Relaxed structures: I4/mmm Sr2ZnN2(110) on Fm-3m KI(110)

3 cells of Sr2ZnN2(110) on 3 of KI(110), with [1-1-1] along [001]; the film is strained by +2.2% and −2.0% in the plane and +0.1% along its normal. The learned potential PET-MAD placed the film on the substrate, for up to three pairs of terminations. DFT then relaxed up to 6 Å on each side of the interface, with the rest of the substrate held and the rest of the film rigid, and the same atoms of each slab alone.

The interface (24 I, 24 K, 54 N, 54 Sr and 27 Zn atoms), relaxed in r2SCAN+rVV10:
183
Lattice="0 7.0129 0 -14.8766 0 0 0 0 56" pbc="T T F"
I -12.393 0 6.878
I -7.434 0 6.878
I -2.475 0 6.878
K -12.397 3.503 6.99
K -7.438 3.503 6.99
K -2.479 3.503 6.99
K -14.873 0.001 9.299
K -9.914 0.001 9.299
K -4.955 0.001 9.299
I -9.918 3.508 9.341
I -4.959 3.508 9.341
I 0 3.508 9.341
I -12.397 0 11.817
I -7.438 0 11.817
I -2.479 0 11.817
K -12.397 3.506 11.817
K -7.438 3.506 11.817
K -2.479 3.506 11.817
K -9.918 0 14.297
K -4.959 0 14.297
K 0 0 14.297
I -9.918 3.506 14.297
I -4.959 3.506 14.297
I 0 3.506 14.297
I -12.397 0 16.776
I -7.438 0 16.776
I -2.479 0 16.776
K -12.397 3.506 16.776
K -7.438 3.506 16.776
K -2.479 3.506 16.776
K -9.918 0 19.256
K -4.959 0 19.256
K 0 0 19.256
I -9.918 3.506 19.256
I -4.959 3.506 19.256
I 0 3.506 19.256
K -12.354 3.376 21.589
I -7.54 6.707 21.572
K -7.33 3.266 21.71
I -2.523 0.306 21.829
K -2.408 3.812 21.794
I -12.397 6.961 21.765
I -4.855 3.985 24.08
K -5.848 0.445 24.384
K -0.168 0.43 24.365
K -10.4 5.498 24.418
I -13.941 4.119 24.461
I -9.048 2.232 24.55
N -0.561 0.423 27.263
Zn -11.16 3.396 27.325
Sr -7.858 4.062 27.341
N -10.488 5.119 27.302
Zn -1.252 5.734 27.331
Sr -4.476 4.899 27.401
N -6.84 6.313 27.394
Sr -9.435 0.362 27.46
Zn -6.164 0.984 27.485
N -11.833 1.705 27.549
Sr -2.926 1.814 27.457
Sr -14.388 2.687 27.469
Sr -12.846 6.454 27.451
N -5.498 2.656 27.593
N -1.907 4.057 27.574
N -9.324 0.483 30.087
Sr -0.488 0.532 30.097
Sr -11.901 1.516 30.128
N -3.004 1.529 30.077
Zn -8.67 2.183 30.081
N -14.302 2.825 30.122
Sr -5.439 2.873 30.141
N -8.032 3.884 30.056
Sr -1.99 3.861 30.14
Zn -13.636 4.517 30.098
Sr -10.388 5.195 30.067
N -4.401 5.18 30.103
N -12.976 6.212 30.053
Sr -6.939 6.161 30.097
Zn -3.712 6.862 30.077
Sr -9.431 0.318 32.815
N -0.595 0.385 32.815
Zn -6.192 1.014 32.815
N -11.794 1.645 32.814
Sr -2.955 1.707 32.814
Sr -14.389 2.656 32.815
N -5.554 2.722 32.815
Zn -11.151 3.351 32.815
Sr -7.914 4.045 32.814
N -1.877 3.983 32.814
Sr -4.472 4.993 32.815
N -10.513 5.06 32.815
Zn -1.233 5.689 32.815
N -6.835 6.32 32.814
Sr -12.873 6.382 32.814
N -9.315 0.476 35.534
Sr -0.476 0.538 35.534
Sr -11.91 1.487 35.535
N -3.074 1.554 35.535
Zn -8.671 2.183 35.535
N -14.274 2.814 35.534
Sr -5.434 2.876 35.534
Sr -1.992 3.825 35.535
N -8.033 3.891 35.535
Zn -13.63 4.52 35.535
Sr -10.393 5.214 35.534
N -4.356 5.152 35.534
N -12.992 6.229 35.535
Sr -6.951 6.162 35.535
Zn -3.713 6.858 35.535
Sr -9.431 0.318 38.255
N -0.595 0.385 38.255
Zn -6.192 1.014 38.256
N -11.794 1.645 38.254
Sr -2.955 1.707 38.254
Sr -14.389 2.656 38.255
N -5.554 2.722 38.255
Zn -11.151 3.351 38.256
Sr -7.914 4.045 38.254
N -1.877 3.983 38.254
Sr -4.472 4.993 38.255
N -10.513 5.06 38.255
Zn -1.233 5.689 38.256
N -6.835 6.32 38.254
Sr -12.873 6.382 38.254
N -9.315 0.476 40.974
Sr -0.476 0.538 40.974
Sr -11.91 1.487 40.975
N -3.074 1.554 40.975
Zn -8.671 2.183 40.976
N -14.274 2.814 40.974
Sr -5.434 2.876 40.974
Sr -1.992 3.825 40.975
N -8.033 3.891 40.975
Zn -13.63 4.52 40.976
Sr -10.393 5.214 40.974
N -4.356 5.152 40.974
N -12.992 6.229 40.975
Sr -6.951 6.162 40.975
Zn -3.713 6.858 40.976
Sr -9.431 0.318 43.695
N -0.595 0.385 43.695
Zn -6.192 1.014 43.696
N -11.794 1.645 43.694
Sr -2.955 1.707 43.695
Sr -14.389 2.656 43.695
N -5.554 2.722 43.695
Zn -11.151 3.351 43.696
Sr -7.914 4.045 43.695
N -1.877 3.983 43.694
Sr -4.472 4.993 43.695
N -10.513 5.06 43.695
Zn -1.233 5.689 43.696
N -6.835 6.32 43.694
Sr -12.873 6.382 43.695
N -9.334 0.489 46.423
Sr -0.48 0.532 46.387
Sr -11.907 1.5 46.387
N -3.06 1.543 46.425
Zn -8.673 2.184 46.426
N -14.292 2.826 46.423
Sr -5.439 2.869 46.387
Sr -1.989 3.837 46.387
N -8.019 3.881 46.425
Zn -13.632 4.522 46.426
Sr -10.398 5.207 46.387
N -4.375 5.164 46.423
N -12.978 6.219 46.425
Sr -6.948 6.175 46.387
Zn -3.714 6.859 46.426
N -0.58 0.371 49.016
N -11.818 1.659 49.015
N -5.539 2.709 49.016
N -1.9 3.997 49.015
N -10.498 5.047 49.016
N -6.859 6.334 49.015
Sr -9.456 0.264 49.067
Zn -6.196 1.016 49.131
Sr -2.928 1.767 49.066
Sr -14.415 2.601 49.067
Zn -11.155 3.354 49.131
Sr -7.887 4.105 49.066
Sr -4.497 4.939 49.067
Zn -1.238 5.691 49.131
Sr -12.845 6.442 49.066

The strained slab of I4/mmm Sr2ZnN2(110) alone (54 N, 54 Sr and 27 Zn atoms), relaxed in r2SCAN+rVV10:
135
Lattice="0 7.0129 0 -14.8766 0 0 0 0 35.84" pbc="T T F"
Zn -6.202 0.994 7.041
Zn -11.16 3.331 7.041
Zn -1.243 5.669 7.041
Sr -9.461 0.246 7.098
Sr -2.94 1.74 7.1
Sr -14.421 2.584 7.098
Sr -7.9 4.078 7.1
Sr -4.503 4.922 7.098
Sr -12.858 6.416 7.1
N -0.577 0.35 7.156
N -11.827 1.637 7.155
N -5.536 2.688 7.156
N -1.909 3.974 7.155
N -10.494 5.026 7.156
N -6.868 6.312 7.155
N -9.346 0.47 9.748
Zn -8.68 2.164 9.749
N -14.305 2.808 9.749
Zn -13.638 4.501 9.749
N -4.387 5.145 9.748
Zn -3.721 6.839 9.749
Sr -0.49 0.502 9.779
Sr -11.909 1.487 9.778
N -3.055 1.52 9.75
Sr -5.449 2.84 9.779
Sr -1.992 3.825 9.778
N -8.014 3.858 9.751
Sr -10.408 5.178 9.779
N -12.973 6.195 9.75
Sr -6.95 6.163 9.778
Sr -9.436 0.3 12.481
N -0.6 0.366 12.481
Zn -6.197 0.995 12.481
N -11.8 1.627 12.48
Sr -2.96 1.689 12.48
Sr -14.395 2.637 12.481
N -5.559 2.704 12.481
Zn -11.156 3.333 12.481
Sr -7.919 4.026 12.48
N -1.882 3.964 12.48
N -10.518 5.042 12.481
Sr -4.477 4.975 12.481
Zn -1.238 5.671 12.481
N -6.841 6.302 12.48
Sr -12.878 6.364 12.48
N -9.32 0.458 15.2
Sr -0.481 0.52 15.2
Sr -11.915 1.468 15.201
N -3.08 1.535 15.201
Zn -8.677 2.164 15.201
N -14.279 2.796 15.2
Sr -5.44 2.858 15.2
Sr -1.998 3.806 15.201
N -8.039 3.873 15.201
Zn -13.636 4.502 15.201
N -4.361 5.133 15.2
Sr -10.398 5.195 15.2
Sr -6.956 6.144 15.201
N -12.997 6.21 15.201
Zn -3.718 6.839 15.201
Sr -9.436 0.3 17.921
N -0.6 0.366 17.921
Zn -6.197 0.995 17.922
N -11.8 1.627 17.92
Sr -2.96 1.689 17.921
Sr -14.395 2.637 17.921
N -5.559 2.704 17.921
Zn -11.156 3.333 17.922
Sr -7.919 4.026 17.921
N -1.882 3.964 17.92
N -10.518 5.042 17.921
Sr -4.477 4.975 17.921
Zn -1.238 5.671 17.922
N -6.841 6.302 17.92
Sr -12.878 6.364 17.921
N -9.32 0.458 20.64
Sr -0.481 0.52 20.64
Sr -11.915 1.468 20.641
N -3.08 1.535 20.641
Zn -8.677 2.164 20.642
N -14.279 2.796 20.64
Sr -5.44 2.858 20.64
Sr -1.998 3.806 20.641
N -8.039 3.873 20.641
Zn -13.636 4.502 20.642
N -4.361 5.133 20.64
Sr -10.398 5.195 20.64
Sr -6.956 6.144 20.641
N -12.997 6.21 20.641
Zn -3.718 6.839 20.642
Sr -9.436 0.3 23.361
N -0.6 0.366 23.361
Zn -6.197 0.995 23.362
N -11.8 1.627 23.36
Sr -2.96 1.689 23.361
Sr -14.395 2.637 23.361
N -5.559 2.704 23.361
Zn -11.156 3.333 23.362
Sr -7.919 4.026 23.361
N -1.882 3.964 23.36
N -10.518 5.042 23.361
Sr -4.477 4.975 23.361
Zn -1.238 5.671 23.362
N -6.841 6.302 23.36
Sr -12.878 6.364 23.361
N -9.339 0.47 26.09
Sr -0.485 0.513 26.053
Sr -11.912 1.481 26.053
N -3.066 1.525 26.091
Zn -8.678 2.166 26.092
N -14.298 2.808 26.09
Sr -5.444 2.851 26.053
Sr -1.994 3.819 26.053
N -8.024 3.863 26.091
Zn -13.637 4.503 26.092
N -4.38 5.145 26.09
Sr -10.403 5.188 26.053
N -12.983 6.2 26.091
Sr -6.953 6.156 26.053
Zn -3.719 6.841 26.092
Sr -9.461 0.245 28.733
N -0.585 0.353 28.682
N -11.823 1.641 28.681
Sr -2.933 1.749 28.732
Sr -14.42 2.583 28.733
N -5.544 2.691 28.682
N -1.906 3.978 28.681
Sr -7.892 4.086 28.732
Sr -4.502 4.92 28.733
N -10.503 5.028 28.682
N -6.865 6.316 28.681
Sr -12.851 6.424 28.732
Zn -6.202 0.998 28.797
Zn -11.16 3.335 28.797
Zn -1.243 5.673 28.797
